Relaxed structures from a DFT study of perovskite SrTiO3 with 1 Bi for Sr and 1 Li for Sr in 8 formula units; lowest arrangement found, stress-free

They can include metastable forms, forms that only their symmetry keeps from distorting, and reference structures, such as a clean host or a free molecule. Many lattices were held, and may come from another functional. Learned potentials proposed many of the starting structures, and made any amorphous part.

A crystal, started in the perovskite structure (BiLiSr6Ti8O24), loosely relaxed in PBEsol with the lattice free:
{"group": "Pmm2", "cell": {"a": 7.736, "b": 7.759, "c": 7.926}, "sites": [["Bi", "1d", 0.5, 0.5, 0.4551], ["Li", "1b", 0, 0.5, 0.8781], ["O", "2e", 0.242, 0, 0.7628], ["O", "2e", 0.2605, 0, 0.2628], ["O", "2f", 0.2469, 0.5, 0.7656], ["O", "2f", 0.2624, 0.5, 0.2779], ["O", "2g", 0, 0.2435, 0.2503], ["O", "2g", 0, 0.2565, 0.7814], ["O", "2h", 0.5, 0.2444, 0.7486], ["O", "2h", 0.5, 0.2599, 0.291], ["O", "4i", 0.231, 0.2473, 0.5131], ["O", "4i", 0.2735, 0.2453, 0.0145], ["Sr", "1a", 0, 0, 0.4998], ["Sr", "1a", 0, 0, 0.988], ["Sr", "1b", 0, 0.5, 0.485], ["Sr", "1c", 0.5, 0, 0.5005], ["Sr", "1c", 0.5, 0, 0.9839], ["Sr", "1d", 0.5, 0.5, 0.9818], ["Ti", "4i", 0.246, 0.2467, 0.2395], ["Ti", "4i", 0.2479, 0.2522, 0.7434]]}

A crystal, started in the perovskite structure (BiLiSr6Ti8O24), loosely relaxed in PBEsol with the lattice free:
{"group": "Pmm2", "cell": {"a": 7.742, "b": 7.745, "c": 7.942}, "sites": [["Bi", "1a", 0, 0, 0.4313], ["Li", "1a", 0, 0, 0.8632], ["O", "2e", 0.2492, 0, 0.7794], ["O", "2e", 0.2504, 0, 0.2663], ["O", "2f", 0.2432, 0.5, 0.2756], ["O", "2f", 0.2489, 0.5, 0.7527], ["O", "2g", 0, 0.2434, 0.2629], ["O", "2g", 0, 0.2505, 0.7817], ["O", "2h", 0.5, 0.2474, 0.7505], ["O", "2h", 0.5, 0.2506, 0.2789], ["O", "4i", 0.2375, 0.2401, 0.5149], ["O", "4i", 0.269, 0.2664, 0.0152], ["Sr", "1b", 0, 0.5, 0.501], ["Sr", "1b", 0, 0.5, 0.9924], ["Sr", "1c", 0.5, 0, 0.5005], ["Sr", "1c", 0.5, 0, 0.9903], ["Sr", "1d", 0.5, 0.5, 0.5056], ["Sr", "1d", 0.5, 0.5, 0.9789], ["Ti", "4i", 0.2461, 0.2463, 0.7454], ["Ti", "4i", 0.2548, 0.2544, 0.2408]]}

A crystal, started in the perovskite structure (BiLiSr6Ti8O24), relaxed in PBEsol with the lattice free:
{"group": "P4mm", "cell": {"a": 7.747, "c": 7.922}, "sites": [["Bi", "1b", 0.5, 0.5, 0.5493], ["Li", "1a", 0, 0, 0.1245], ["O", "4d", 0.2342, 0.2342, 0.4903], ["O", "4d", 0.2688, 0.2688, 0.9883], ["O", "4e", 0, 0.2452, 0.2262], ["O", "4e", 0, 0.2624, 0.7499], ["O", "4f", 0.2429, 0.5, 0.2508], ["O", "4f", 0.2602, 0.5, 0.7156], ["Sr", "1a", 0, 0, 0.5157], ["Sr", "1b", 0.5, 0.5, 0.0272], ["Sr", "2c", 0, 0.5, 0.016], ["Sr", "2c", 0, 0.5, 0.5045], ["Ti", "4d", 0.2452, 0.2452, 0.764], ["Ti", "4d", 0.248, 0.248, 0.2601]]}

A crystal, started in the perovskite structure (BiLiSr6Ti8O24), relaxed in r2SCAN+rVV10 with the lattice free:
{"group": "P4mm", "cell": {"a": 7.763, "c": 7.914}, "sites": [["Bi", "1b", 0.5, 0.5, 0.5525], ["Li", "1a", 0, 0, 0.123], ["O", "4d", 0.2358, 0.2358, 0.4906], ["O", "4d", 0.2673, 0.2673, 0.9887], ["O", "4e", 0, 0.2447, 0.2283], ["O", "4e", 0, 0.2621, 0.7495], ["O", "4f", 0.2427, 0.5, 0.2499], ["O", "4f", 0.2608, 0.5, 0.7185], ["Sr", "1a", 0, 0, 0.5113], ["Sr", "1b", 0.5, 0.5, 0.0237], ["Sr", "2c", 0, 0.5, 0.0139], ["Sr", "2c", 0, 0.5, 0.5027], ["Ti", "4d", 0.2445, 0.2445, 0.7638], ["Ti", "4d", 0.2484, 0.2484, 0.2594]]}

A crystal, started in the perovskite structure (BiLiSr6Ti8O24), relaxed in LDA with the lattice free:
{"group": "Pmm2", "cell": {"a": 7.664, "b": 7.712, "c": 7.783}, "sites": [["Bi", "1d", 0.5, 0.5, 0.5451], ["Li", "1a", 0, 0, 0.1169], ["O", "2e", 0.2542, 0, 0.7453], ["O", "2e", 0.2588, 0, 0.2364], ["O", "2f", 0.2307, 0.5, 0.2465], ["O", "2f", 0.2693, 0.5, 0.7249], ["O", "2g", 0, 0.2324, 0.2192], ["O", "2g", 0, 0.2716, 0.7573], ["O", "2h", 0.5, 0.2518, 0.7103], ["O", "2h", 0.5, 0.257, 0.2598], ["O", "4i", 0.2274, 0.2416, 0.4928], ["O", "4i", 0.2752, 0.2624, 0.9912], ["Sr", "1a", 0, 0, 0.51], ["Sr", "1b", 0, 0.5, 0.0119], ["Sr", "1b", 0, 0.5, 0.5076], ["Sr", "1c", 0.5, 0, 0.0126], ["Sr", "1c", 0.5, 0, 0.4984], ["Sr", "1d", 0.5, 0.5, 0.0222], ["Ti", "4i", 0.2458, 0.2444, 0.7619], ["Ti", "4i", 0.2474, 0.2493, 0.2578]]}
